Relaxed structures from a DFT study of these cases:
- SnCl4 adsorbed on amorphous HfO2 with 6.7 OH per nm²
- the reaction SnCl4 → SnCl3* + Cl* on amorphous HfO2 with 6.7 OH per nm²
- the reaction O-H* + SnCl4 → O-SnCl3* + HCl on amorphous HfO2 with 6.7 OH per nm²

They can include metastable forms and reference structures, such as a clean host or a free molecule. Learned potentials proposed many of the starting structures, and made any amorphous part.

A slab (Cl4H14Hf28O63Sn), relaxed in r2SCAN+rVV10 with the first 49 atoms held:
110
Lattice="11.0452 0 0 -0.3012 10.8186 0 0 0 32.5" pbc="T T F"
H 3.936 6.808 6
O 4.146 7.474 6.655
H 0.503 1.544 7.021
H 2.618 3.776 7.006
O 1.034 0.885 7.479
O 1.971 3.436 7.627
H 6.892 8.544 7.691
O 1.544 9.102 7.87
O 9.528 8.735 8.066
Hf 3.057 7.979 8.209
H 4.377 10.627 8.22
O 2.018 6.307 8.3
O 4.565 9.685 8.312
O 6.901 8.256 8.61
Hf -0.088 9.996 8.558
O 10.165 4.413 8.75
Hf 2.333 1.742 8.914
O 4.261 1.958 8.916
Hf 1.026 4.792 8.981
H 6.879 6.044 8.958
O 9.872 0.572 9.287
O 6.962 5.309 9.578
O 7.57 2.533 9.751
Hf 8.725 8.243 9.782
O 1.72 0.124 9.932
Hf 5.617 9.168 10.042
O 1.548 3.061 10.13
Hf 8.717 4.309 10.109
O 3.958 7.954 10.117
Hf 5.618 2.347 10.356
O 9.403 6.454 10.39
O 10.53 9.066 10.431
O 5.564 0.263 10.567
Hf 8.797 1.012 10.78
O 7.66 9.826 10.836
O 0.983 5.385 10.872
O 5.046 4.194 10.951
O 6.887 7.56 10.973
O 9.74 2.813 11.216
Hf 6.206 5.764 11.69
O 1.466 8.172 11.661
Hf 0.732 10.249 11.7
Hf -0.152 6.857 11.828
Hf 0.517 3.438 11.92
O 7.726 4.499 11.956
O 4.279 2.08 12.061
O 6.846 1.814 12.203
Hf 3.387 7.977 12.179
O 5.192 9.052 12.168
O 9.951 0.169 12.264
O 0.977 1.476 12.333
O 4.179 6.118 12.329
Hf 5.163 0.306 12.644
O 10.291 5.037 12.582
O 2.8 10.181 12.554
Hf 4.015 4.006 12.753
O 9.399 8.114 12.798
Hf 7.381 8.683 12.766
O 2.084 3.859 13.16
O 6.782 6.846 13.487
O 6.691 10.447 13.514
Hf 7.475 3.121 13.605
O 5.765 4.241 13.589
O 0.45 9.912 13.727
O 0.403 6.868 13.893
Hf 10.781 1.063 13.983
O -0.085 3.151 14.213
O 3.028 8.12 14.244
O 8.85 1.726 14.282
O 4.428 0.184 14.536
Hf 10.227 5.152 14.564
O 8.276 4.703 14.782
Hf 10.157 8.608 14.752
Hf 2.252 10.098 14.762
H 5.774 4.854 14.86
O 7.9 8.741 14.898
O 6.518 1.861 15.036
O 3.198 5.208 14.973
O 1.563 1.232 15.061
Hf 7.908 0.144 15.168
Hf 1.839 3.323 15.159
O 3.88 2.888 15.313
Hf 7.438 6.635 15.409
Hf 1.922 6.815 15.363
O 9.613 10.52 15.38
O 9.474 6.843 15.54
O 0.75 5.049 15.8
O 5.855 5.287 15.794
O 0.989 8.622 15.845
Hf 4.916 1.365 16.107
H 5.898 8.596 16.632
Hf 4.161 4.699 16.726
O 3.135 10.695 16.689
O 6.598 0.054 16.808
O 6.14 7.672 16.785
O 2.973 6.465 17.137
O 2.367 3.601 17.236
H 2.708 10.515 17.532
O 5.114 2.904 17.576
H 6.503 10.413 17.644
H 1.695 4.136 17.676
H 3.179 7.047 17.888
Cl 8.07 5.803 17.973
H 5.909 3.057 18.097
O 5.024 5.553 18.498
Sn 6.251 7.257 18.849
Cl 7.709 9.174 19.043
Cl 4.247 8.58 19.137
H 5.1 5.044 19.314
Cl 6.466 6.458 21.057

A slab (Cl4H14Hf28O63Sn), relaxed in r2SCAN+rVV10 with the first 49 atoms held:
110
Lattice="11.0452 0 0 -0.3012 10.8186 0 0 0 32.5" pbc="T T F"
H 3.936 6.808 6
O 4.146 7.474 6.655
H 0.503 1.544 7.021
H 2.618 3.776 7.006
O 1.034 0.885 7.479
O 1.971 3.436 7.627
H 6.892 8.544 7.691
O 1.544 9.102 7.87
O 9.528 8.735 8.066
Hf 3.057 7.979 8.209
H 4.377 10.627 8.22
O 2.018 6.307 8.3
O 4.565 9.685 8.312
O 6.901 8.256 8.61
Hf -0.088 9.996 8.558
O 10.165 4.413 8.75
Hf 2.333 1.742 8.914
O 4.261 1.958 8.916
Hf 1.026 4.792 8.981
H 6.879 6.044 8.958
O 9.872 0.572 9.287
O 6.962 5.309 9.578
O 7.57 2.533 9.751
Hf 8.725 8.243 9.782
O 1.72 0.124 9.932
Hf 5.617 9.168 10.042
O 1.548 3.061 10.13
Hf 8.717 4.309 10.109
O 3.958 7.954 10.117
Hf 5.618 2.347 10.356
O 9.403 6.454 10.39
O 10.53 9.066 10.431
O 5.564 0.263 10.567
Hf 8.797 1.012 10.78
O 7.66 9.826 10.836
O 0.983 5.385 10.872
O 5.046 4.194 10.951
O 6.887 7.56 10.973
O 9.74 2.813 11.216
Hf 6.206 5.764 11.69
O 1.466 8.172 11.661
Hf 0.732 10.249 11.7
Hf -0.152 6.857 11.828
Hf 0.517 3.438 11.92
O 7.726 4.499 11.956
O 4.279 2.08 12.061
O 6.846 1.814 12.203
Hf 3.387 7.977 12.179
O 5.192 9.052 12.168
O 9.968 0.171 12.243
O 0.986 1.484 12.34
O 4.172 6.117 12.332
O 2.793 10.177 12.545
Hf 5.182 0.303 12.647
O 10.29 5.041 12.584
Hf 4.024 3.99 12.775
O 9.394 8.103 12.827
Hf 7.375 8.698 12.776
O 2.079 3.913 13.163
O 6.771 6.86 13.45
Hf 7.469 3.126 13.592
O 5.779 4.292 13.593
O 6.704 10.449 13.555
O 0.445 9.899 13.724
O 0.408 6.855 13.906
Hf 10.768 1.06 13.974
O -0.079 3.156 14.207
O 3.012 8.117 14.249
O 8.845 1.743 14.259
O 4.419 0.138 14.52
Hf 10.261 5.139 14.569
O 8.289 4.727 14.779
H 5.724 4.999 14.825
Hf 10.156 8.596 14.767
Hf 2.238 10.092 14.753
O 6.499 1.883 15
O 3.205 5.244 15.026
O 7.875 8.679 14.951
O 1.543 1.236 15.059
Hf 1.855 3.317 15.147
Hf 7.891 0.209 15.237
O 3.886 2.893 15.17
Hf 7.505 6.611 15.332
O 9.589 10.492 15.311
Hf 1.919 6.816 15.375
O 9.519 6.812 15.621
O 0.764 5.037 15.82
O 5.819 5.447 15.755
O 0.98 8.626 15.86
Hf 4.876 1.368 16.043
O 3.053 10.756 16.682
O 6.1 10.763 16.741
Hf 4.191 4.739 16.767
O 2.409 3.598 17.221
O 2.945 6.488 17.21
O 7.112 6.897 17.41
O 5.079 2.894 17.498
H 2.477 10.789 17.451
Cl 8.732 1.427 17.631
H 1.71 4.117 17.636
H 6.34 6.371 17.881
H 3.195 7.149 17.863
H 7.566 7.491 18.03
H 5.604 2.961 18.305
O 5.225 5.546 18.374
Sn 6.763 10.625 18.601
Cl 8.559 9.156 19.046
H 4.857 6.018 19.124
Cl 5.084 9.031 19.21
Cl 6.427 1.383 20.201

A slab (Cl4H14Hf28O63Sn), relaxed in r2SCAN+rVV10 with the first 49 atoms held:
110
Lattice="11.0452 0 0 -0.3012 10.8186 0 0 0 32.5" pbc="T T F"
H 3.936 6.808 6
O 4.146 7.474 6.655
H 0.503 1.544 7.021
H 2.618 3.776 7.006
O 1.034 0.885 7.479
O 1.971 3.436 7.627
H 6.892 8.544 7.691
O 1.544 9.102 7.87
O 9.528 8.735 8.066
Hf 3.057 7.979 8.209
H 4.377 10.627 8.22
O 2.018 6.307 8.3
O 4.565 9.685 8.312
O 6.901 8.256 8.61
Hf -0.088 9.996 8.558
O 10.165 4.413 8.75
Hf 2.333 1.742 8.914
O 4.261 1.958 8.916
Hf 1.026 4.792 8.981
H 6.879 6.044 8.958
O 9.872 0.572 9.287
O 6.962 5.309 9.578
O 7.57 2.533 9.751
Hf 8.725 8.243 9.782
O 1.72 0.124 9.932
Hf 5.617 9.168 10.042
O 1.548 3.061 10.13
Hf 8.717 4.309 10.109
O 3.958 7.954 10.117
Hf 5.618 2.347 10.356
O 9.403 6.454 10.39
O 10.53 9.066 10.431
O 5.564 0.263 10.567
Hf 8.797 1.012 10.78
O 7.66 9.826 10.836
O 0.983 5.385 10.872
O 5.046 4.194 10.951
O 6.887 7.56 10.973
O 9.74 2.813 11.216
Hf 6.206 5.764 11.69
O 1.466 8.172 11.661
Hf 0.732 10.249 11.7
Hf -0.152 6.857 11.828
Hf 0.517 3.438 11.92
O 7.726 4.499 11.956
O 4.279 2.08 12.061
O 6.846 1.814 12.203
Hf 3.387 7.977 12.179
O 5.192 9.052 12.168
O 9.951 0.169 12.264
O 0.977 1.476 12.333
O 4.179 6.118 12.328
Hf 5.163 0.306 12.643
O 10.291 5.038 12.582
O 2.799 10.18 12.554
Hf 4.016 4.006 12.755
O 9.399 8.114 12.797
Hf 7.381 8.683 12.766
O 2.084 3.86 13.16
O 6.782 6.846 13.488
O 6.691 10.447 13.513
Hf 7.476 3.122 13.604
O 5.766 4.242 13.589
O 0.451 9.912 13.727
O 0.402 6.868 13.893
Hf 10.781 1.063 13.982
O -0.084 3.151 14.211
O 3.028 8.12 14.244
O 8.85 1.727 14.281
O 4.427 0.186 14.534
Hf 10.226 5.153 14.564
O 8.276 4.703 14.783
Hf 10.157 8.608 14.752
Hf 2.253 10.098 14.762
H 5.776 4.855 14.861
O 7.899 8.742 14.898
O 6.519 1.861 15.034
O 3.199 5.209 14.974
O 1.563 1.232 15.061
Hf 7.908 0.144 15.166
Hf 1.839 3.323 15.158
O 3.881 2.889 15.307
Hf 7.437 6.638 15.411
Hf 1.922 6.815 15.363
O 9.612 10.519 15.377
O 9.474 6.843 15.54
O 0.75 5.049 15.799
O 5.855 5.288 15.795
O 0.989 8.622 15.846
Hf 4.916 1.366 16.104
H 5.895 8.6 16.628
Hf 4.162 4.7 16.727
O 3.142 10.69 16.689
O 6.598 0.055 16.806
O 6.136 7.677 16.786
O 2.972 6.464 17.138
O 2.371 3.599 17.235
H 2.734 10.5 17.539
O 5.113 2.902 17.576
H 6.505 10.415 17.643
H 1.699 4.131 17.678
H 3.174 7.045 17.891
Cl 8.069 5.818 17.978
H 5.907 3.045 18.101
O 5.024 5.553 18.498
Sn 6.242 7.263 18.851
Cl 4.229 8.57 19.146
Cl 7.683 9.192 19.056
H 5.11 5.039 19.31
Cl 6.463 6.459 21.057

A slab (Cl4H14Hf28O63Sn), relaxed in r2SCAN+rVV10 with the first 49 atoms held:
110
Lattice="11.0452 0 0 -0.3012 10.8186 0 0 0 32.5" pbc="T T F"
H 3.936 6.808 6
O 4.146 7.474 6.655
H 0.503 1.544 7.021
H 2.618 3.776 7.006
O 1.034 0.885 7.479
O 1.971 3.436 7.627
H 6.892 8.544 7.691
O 1.544 9.102 7.87
O 9.528 8.735 8.066
Hf 3.057 7.979 8.209
H 4.377 10.627 8.22
O 2.018 6.307 8.3
O 4.565 9.685 8.312
O 6.901 8.256 8.61
Hf -0.088 9.996 8.558
O 10.165 4.413 8.75
Hf 2.333 1.742 8.914
O 4.261 1.958 8.916
Hf 1.026 4.792 8.981
H 6.879 6.044 8.958
O 9.872 0.572 9.287
O 6.962 5.309 9.578
O 7.57 2.533 9.751
Hf 8.725 8.243 9.782
O 1.72 0.124 9.932
Hf 5.617 9.168 10.042
O 1.548 3.061 10.13
Hf 8.717 4.309 10.109
O 3.958 7.954 10.117
Hf 5.618 2.347 10.356
O 9.403 6.454 10.39
O 10.53 9.066 10.431
O 5.564 0.263 10.567
Hf 8.797 1.012 10.78
O 7.66 9.826 10.836
O 0.983 5.385 10.872
O 5.046 4.194 10.951
O 6.887 7.56 10.973
O 9.74 2.813 11.216
Hf 6.206 5.764 11.69
O 1.466 8.172 11.661
Hf 0.732 10.249 11.7
Hf -0.152 6.857 11.828
Hf 0.517 3.438 11.92
O 7.726 4.499 11.956
O 4.279 2.08 12.061
O 6.846 1.814 12.203
Hf 3.387 7.977 12.179
O 5.192 9.052 12.168
O 9.967 0.167 12.243
O 0.982 1.481 12.338
O 4.171 6.116 12.327
O 2.794 10.175 12.547
Hf 5.182 0.305 12.647
O 10.293 5.039 12.588
Hf 4.018 4.001 12.762
O 9.394 8.098 12.828
Hf 7.377 8.699 12.775
O 2.08 3.88 13.164
O 6.768 6.859 13.452
Hf 7.465 3.125 13.595
O 5.769 4.282 13.589
O 6.703 10.449 13.553
O 0.446 9.894 13.724
O 0.408 6.853 13.911
Hf 10.773 1.058 13.975
O 8.846 1.74 14.246
O -0.08 3.154 14.221
O 3.017 8.109 14.246
O 4.421 0.136 14.524
Hf 10.257 5.14 14.573
O 8.282 4.728 14.78
H 5.716 5.002 14.818
Hf 10.16 8.588 14.771
Hf 2.238 10.083 14.754
O 7.874 8.682 14.946
O 6.495 1.88 14.998
O 3.201 5.211 15.001
O 1.554 1.23 15.055
Hf 7.899 0.21 15.229
Hf 1.852 3.317 15.16
O 3.893 2.89 15.261
Hf 7.49 6.617 15.334
O 9.594 10.488 15.311
Hf 1.936 6.804 15.38
O 9.505 6.811 15.629
O 0.763 5.041 15.824
O 5.815 5.439 15.75
O 0.984 8.614 15.859
Hf 4.891 1.334 16.063
O 3.068 10.719 16.684
Hf 4.198 4.676 16.756
O 6.154 10.8 16.779
O 2.386 3.595 17.238
O 3.01 6.461 17.167
O 7.004 6.99 17.392
H 2.517 10.713 17.471
Cl 8.799 1.539 17.564
O 5.08 2.843 17.553
H 1.703 4.13 17.657
H 6.243 6.465 17.87
H 3.25 6.979 17.941
H 7.432 7.617 17.997
H 5.617 2.821 18.354
O 5.148 5.569 18.381
Sn 6.879 10.766 18.627
Cl 8.656 9.237 18.923
H 5.499 5.085 19.132
Cl 5.212 9.266 19.394
Cl 6.645 1.621 20.195

A slab (Cl4H14Hf28O63Sn), relaxed in r2SCAN+rVV10 with the first 49 atoms held:
110
Lattice="11.0452 0 0 -0.3012 10.8186 0 0 0 32.5" pbc="T T F"
H 3.936 6.808 6
O 4.146 7.474 6.655
H 0.503 1.544 7.021
H 2.618 3.776 7.006
O 1.034 0.885 7.479
O 1.971 3.436 7.627
H 6.892 8.544 7.691
O 1.544 9.102 7.87
O 9.528 8.735 8.066
Hf 3.057 7.979 8.209
H 4.377 10.627 8.22
O 2.018 6.307 8.3
O 4.565 9.685 8.312
O 6.901 8.256 8.61
Hf -0.088 9.996 8.558
O 10.165 4.413 8.75
Hf 2.333 1.742 8.914
O 4.261 1.958 8.916
Hf 1.026 4.792 8.981
H 6.879 6.044 8.958
O 9.872 0.572 9.287
O 6.962 5.309 9.578
O 7.57 2.533 9.751
Hf 8.725 8.243 9.782
O 1.72 0.124 9.932
Hf 5.617 9.168 10.042
O 1.548 3.061 10.13
Hf 8.717 4.309 10.109
O 3.958 7.954 10.117
Hf 5.618 2.347 10.356
O 9.403 6.454 10.39
O 10.53 9.066 10.431
O 5.564 0.263 10.567
Hf 8.797 1.012 10.78
O 7.66 9.826 10.836
O 0.983 5.385 10.872
O 5.046 4.194 10.951
O 6.887 7.56 10.973
O 9.74 2.813 11.216
Hf 6.206 5.764 11.69
O 1.466 8.172 11.661
Hf 0.732 10.249 11.7
Hf -0.152 6.857 11.828
Hf 0.517 3.438 11.92
O 7.726 4.499 11.956
O 4.279 2.08 12.061
O 6.846 1.814 12.203
Hf 3.387 7.977 12.179
O 5.192 9.052 12.168
O 9.968 0.163 12.23
O 0.989 1.479 12.32
O 4.192 6.116 12.341
O 2.817 10.177 12.538
Hf 5.137 0.294 12.65
O 10.286 5.041 12.582
Hf 7.385 8.709 12.747
Hf 4.02 3.993 12.775
O 9.4 8.103 12.793
O 2.083 3.871 13.16
O 6.776 6.87 13.462
O 6.678 10.444 13.542
Hf 7.472 3.114 13.619
O 5.765 4.199 13.642
O 0.468 9.898 13.703
Hf 10.772 1.072 13.948
O 0.385 6.866 13.896
O 10.948 3.156 14.198
O 8.828 1.706 14.253
O 3.049 8.139 14.257
O 4.394 0.264 14.533
Hf 10.225 5.141 14.565
Hf 10.18 8.587 14.742
O 8.26 4.721 14.794
Hf 2.239 10.131 14.751
H 5.767 4.962 14.866
O 7.918 8.717 14.879
O 1.533 1.238 15.046
O 3.21 5.236 14.963
Hf 7.93 0.114 15.214
Hf 1.86 3.313 15.159
O 9.646 10.5 15.25
O 6.612 1.783 15.301
O 3.873 2.847 15.263
Hf 1.914 6.812 15.343
Hf 7.458 6.695 15.358
O 9.481 6.823 15.618
H 5.267 9.578 15.747
O 0.752 5.04 15.782
O 5.83 5.472 15.754
O 0.981 8.623 15.832
Hf 4.878 1.389 16.212
O 5.815 10.123 16.331
O 3.046 10.716 16.667
Hf 4.162 4.818 16.761
O 2.39 3.635 17.22
O 2.819 6.454 17.181
O 6.644 7.538 17.172
O 5.114 3.098 17.459
H 2.693 10.456 17.523
H 1.704 4.163 17.644
H 6.119 6.799 17.658
H 3.082 7.135 17.827
Cl 8.322 10.473 17.757
H 5.66 3.169 18.245
O 5.189 5.704 18.301
Sn 6.225 9.269 18.251
Cl 5.661 0.709 18.831
Cl 3.97 8.605 18.898
H 4.816 6.16 19.061
Cl 7.115 8.504 20.274

A slab (Cl4H14Hf28O63Sn), relaxed in r2SCAN+rVV10 with the first 49 atoms held:
110
Lattice="11.0452 0 0 -0.3012 10.8186 0 0 0 32.5" pbc="T T F"
H 3.936 6.808 6
O 4.146 7.474 6.655
H 0.503 1.544 7.021
H 2.618 3.776 7.006
O 1.034 0.885 7.479
O 1.971 3.436 7.627
H 6.892 8.544 7.691
O 1.544 9.102 7.87
O 9.528 8.735 8.066
Hf 3.057 7.979 8.209
H 4.377 10.627 8.22
O 2.018 6.307 8.3
O 4.565 9.685 8.312
O 6.901 8.256 8.61
Hf -0.088 9.996 8.558
O 10.165 4.413 8.75
Hf 2.333 1.742 8.914
O 4.261 1.958 8.916
Hf 1.026 4.792 8.981
H 6.879 6.044 8.958
O 9.872 0.572 9.287
O 6.962 5.309 9.578
O 7.57 2.533 9.751
Hf 8.725 8.243 9.782
O 1.72 0.124 9.932
Hf 5.617 9.168 10.042
O 1.548 3.061 10.13
Hf 8.717 4.309 10.109
O 3.958 7.954 10.117
Hf 5.618 2.347 10.356
O 9.403 6.454 10.39
O 10.53 9.066 10.431
O 5.564 0.263 10.567
Hf 8.797 1.012 10.78
O 7.66 9.826 10.836
O 0.983 5.385 10.872
O 5.046 4.194 10.951
O 6.887 7.56 10.973
O 9.74 2.813 11.216
Hf 6.206 5.764 11.69
O 1.466 8.172 11.661
Hf 0.732 10.249 11.7
Hf -0.152 6.857 11.828
Hf 0.517 3.438 11.92
O 7.726 4.499 11.956
O 4.279 2.08 12.061
O 6.846 1.814 12.203
Hf 3.387 7.977 12.179
O 5.192 9.052 12.168
O 9.965 0.17 12.249
O 0.983 1.478 12.332
O 4.158 6.11 12.31
Hf 5.152 0.296 12.641
O 10.333 5.037 12.618
O 2.799 10.191 12.553
Hf 4.009 4.016 12.754
Hf 7.398 8.687 12.756
O 9.401 8.069 12.869
O 2.084 3.848 13.167
O 6.69 6.892 13.423
O 6.713 10.444 13.508
Hf 7.468 3.12 13.586
O 5.764 4.255 13.588
O 0.447 9.892 13.736
Hf 10.799 1.075 13.979
O 0.371 6.87 13.966
O 3.035 8.107 14.226
O 8.861 1.755 14.261
O -0.058 3.155 14.257
O 4.461 0.137 14.544
O 8.28 4.818 14.626
Hf 10.29 5.113 14.616
H 5.689 5.02 14.776
Hf 2.259 10.094 14.761
Hf 10.202 8.611 14.866
O 7.903 8.677 14.916
O 3.244 5.189 14.974
O 1.586 1.221 15.061
O 6.551 1.858 15.051
Hf 7.915 0.156 15.154
Hf 1.901 3.335 15.186
O 3.92 2.863 15.308
Hf 7.478 6.594 15.274
O 9.61 10.54 15.309
Hf 1.987 6.796 15.394
O 5.818 5.47 15.7
O 0.85 5.054 15.791
O 9.542 6.779 15.813
O 1.048 8.641 15.854
Hf 4.932 1.342 16.101
O 3.134 10.704 16.717
O 6.605 0.03 16.791
Hf 4.268 4.691 16.787
O 3.204 6.547 17.077
O 2.448 3.646 17.264
O 7.335 6.845 17.34
H 6.281 10.083 17.376
Cl 9.237 4.216 17.512
H 2.545 10.72 17.478
O 5.197 2.865 17.557
H 1.766 4.16 17.722
H 6.598 6.385 17.838
H 3.238 6.97 17.939
Cl 9.466 9.009 17.872
H 5.952 2.97 18.142
Sn 9.279 6.607 18.085
O 5.23 5.525 18.382
Cl 0.556 6.457 18.621
H 5.531 5.124 19.199
Cl 8.4 6.38 20.258

A slab (H14Hf28O63), relaxed in r2SCAN+rVV10 with the first 49 atoms held:
105
Lattice="11.0452 0 0 -0.3012 10.8186 0 0 0 32.5" pbc="T T F"
H 3.936 6.808 6
O 4.146 7.474 6.655
H 0.503 1.544 7.021
H 2.618 3.776 7.006
O 1.034 0.885 7.479
O 1.971 3.436 7.627
H 6.892 8.544 7.691
O 1.544 9.102 7.87
O 9.528 8.735 8.066
Hf 3.057 7.979 8.209
H 4.377 10.627 8.22
O 2.018 6.307 8.3
O 4.565 9.685 8.312
O 6.901 8.256 8.61
Hf -0.088 9.996 8.558
O 10.165 4.413 8.75
Hf 2.333 1.742 8.914
O 4.261 1.958 8.916
Hf 1.026 4.792 8.981
H 6.879 6.044 8.958
O 9.872 0.572 9.287
O 6.962 5.309 9.578
O 7.57 2.533 9.751
Hf 8.725 8.243 9.782
O 1.72 0.124 9.932
Hf 5.617 9.168 10.042
O 1.548 3.061 10.13
Hf 8.717 4.309 10.109
O 3.958 7.954 10.117
Hf 5.618 2.347 10.356
O 9.403 6.454 10.39
O 10.53 9.066 10.431
O 5.564 0.263 10.567
Hf 8.797 1.012 10.78
O 7.66 9.826 10.836
O 0.983 5.385 10.872
O 5.046 4.194 10.951
O 6.887 7.56 10.973
O 9.74 2.813 11.216
Hf 6.206 5.764 11.69
O 1.466 8.172 11.661
Hf 0.732 10.249 11.7
Hf -0.152 6.857 11.828
Hf 0.517 3.438 11.92
O 7.726 4.499 11.956
O 4.279 2.08 12.061
O 6.846 1.814 12.203
Hf 3.387 7.977 12.179
O 5.192 9.052 12.168
O 9.97 0.179 12.26
O 1 1.493 12.354
O 4.181 6.128 12.351
Hf 5.159 0.301 12.635
O 10.286 5.045 12.602
O 2.787 10.192 12.561
Hf 4.043 3.953 12.821
O 9.412 8.107 12.804
Hf 7.382 8.686 12.751
O 2.069 4.019 13.138
O 6.763 6.888 13.47
O 6.708 10.464 13.478
Hf 7.48 3.157 13.586
O 5.809 4.33 13.618
O 0.446 9.918 13.731
O 0.403 6.867 13.92
Hf 10.779 1.069 13.993
O -0.055 3.159 14.199
O 3.003 8.114 14.246
O 8.852 1.752 14.286
O 4.481 0.06 14.542
Hf 10.256 5.152 14.591
O 3.86 2.779 14.768
O 8.308 4.708 14.845
Hf 10.156 8.622 14.75
Hf 2.252 10.09 14.757
H 5.746 4.984 14.949
O 7.923 8.761 14.868
O 6.521 1.899 15.015
Hf 7.873 0.164 15.139
O 1.542 1.232 15.09
Hf 1.878 3.339 15.086
O 3.205 5.219 15.136
Hf 7.492 6.687 15.394
Hf 1.916 6.824 15.378
O 9.597 10.533 15.391
O 9.519 6.851 15.621
O 0.775 5.008 15.843
Hf 4.811 1.481 15.944
O 5.851 5.445 15.864
O 0.984 8.647 15.861
O 6.481 0.061 16.711
O 3.09 10.811 16.698
Hf 4.205 4.899 16.92
O 2.724 3.318 17.092
H 5.949 10.025 17.097
O 2.997 6.677 17.165
O 6.99 7.392 17.193
O 5.325 3.069 17.315
H 6.276 3.227 17.285
H 2.735 0.146 17.384
H 7.596 7.938 17.697
H 2.176 3.372 17.881
H 3.035 7.088 18.032
O 4.385 5.389 18.84
H 4.975 4.898 19.415

A slab (Cl3H13Hf28O63Sn), relaxed in r2SCAN+rVV10 with the first 49 atoms held:
108
Lattice="11.0452 0 0 -0.3012 10.8186 0 0 0 32.5" pbc="T T F"
H 3.936 6.808 6
O 4.146 7.474 6.655
H 0.503 1.544 7.021
H 2.618 3.776 7.006
O 1.034 0.885 7.479
O 1.971 3.436 7.627
H 6.892 8.544 7.691
O 1.544 9.102 7.87
O 9.528 8.735 8.066
Hf 3.057 7.979 8.209
H 4.377 10.627 8.22
O 2.018 6.307 8.3
O 4.565 9.685 8.312
O 6.901 8.256 8.61
Hf -0.088 9.996 8.558
O 10.165 4.413 8.75
Hf 2.333 1.742 8.914
O 4.261 1.958 8.916
Hf 1.026 4.792 8.981
H 6.879 6.044 8.958
O 9.872 0.572 9.287
O 6.962 5.309 9.578
O 7.57 2.533 9.751
Hf 8.725 8.243 9.782
O 1.72 0.124 9.932
Hf 5.617 9.168 10.042
O 1.548 3.061 10.13
Hf 8.717 4.309 10.109
O 3.958 7.954 10.117
Hf 5.618 2.347 10.356
O 9.403 6.454 10.39
O 10.53 9.066 10.431
O 5.564 0.263 10.567
Hf 8.797 1.012 10.78
O 7.66 9.826 10.836
O 0.983 5.385 10.872
O 5.046 4.194 10.951
O 6.887 7.56 10.973
O 9.74 2.813 11.216
Hf 6.206 5.764 11.69
O 1.466 8.172 11.661
Hf 0.732 10.249 11.7
Hf -0.152 6.857 11.828
Hf 0.517 3.438 11.92
O 7.726 4.499 11.956
O 4.279 2.08 12.061
O 6.846 1.814 12.203
Hf 3.387 7.977 12.179
O 5.192 9.052 12.168
O 9.954 0.178 12.264
O 0.987 1.486 12.342
O 4.187 6.125 12.348
Hf 5.165 0.302 12.641
O 10.285 5.043 12.584
O 2.789 10.19 12.554
Hf 4.035 3.971 12.806
O 9.409 8.118 12.796
Hf 7.39 8.691 12.753
O 2.075 3.965 13.146
O 6.808 6.856 13.48
O 6.711 10.459 13.492
Hf 7.47 3.143 13.59
O 5.793 4.307 13.611
O 0.442 9.921 13.726
O 0.4 6.868 13.902
Hf 10.777 1.072 13.987
O -0.072 3.161 14.192
O 3.009 8.119 14.248
O 8.849 1.748 14.298
O 4.471 0.067 14.542
Hf 10.243 5.154 14.567
Hf 10.156 8.624 14.747
O 8.285 4.723 14.786
Hf 2.246 10.092 14.762
H 5.698 5.013 14.898
O 7.907 8.746 14.872
O 6.505 1.866 14.983
O 3.865 2.836 14.988
O 1.543 1.239 15.069
Hf 1.857 3.338 15.118
O 3.197 5.245 15.07
Hf 7.888 0.162 15.158
Hf 7.49 6.634 15.377
Hf 1.905 6.818 15.37
O 9.595 10.529 15.385
O 9.505 6.853 15.573
O 0.748 5.033 15.815
O 5.791 5.47 15.813
O 0.978 8.649 15.848
Hf 4.857 1.429 15.993
O 3.091 10.786 16.686
O 6.545 0.115 16.787
H 6.078 8.497 16.839
Hf 4.155 4.821 16.873
O 6.683 7.769 17.036
O 2.446 3.533 17.187
O 2.884 6.554 17.206
O 5.089 2.945 17.445
H 2.819 0.023 17.456
H 6.133 10.395 17.581
H 1.735 3.973 17.67
Cl 8.089 5.47 17.985
H 3.02 7.113 17.979
H 5.769 3.073 18.113
O 4.928 5.509 18.564
Sn 6.256 6.869 18.844
Cl 4.759 8.78 19.073
Cl 7.275 7.193 20.896
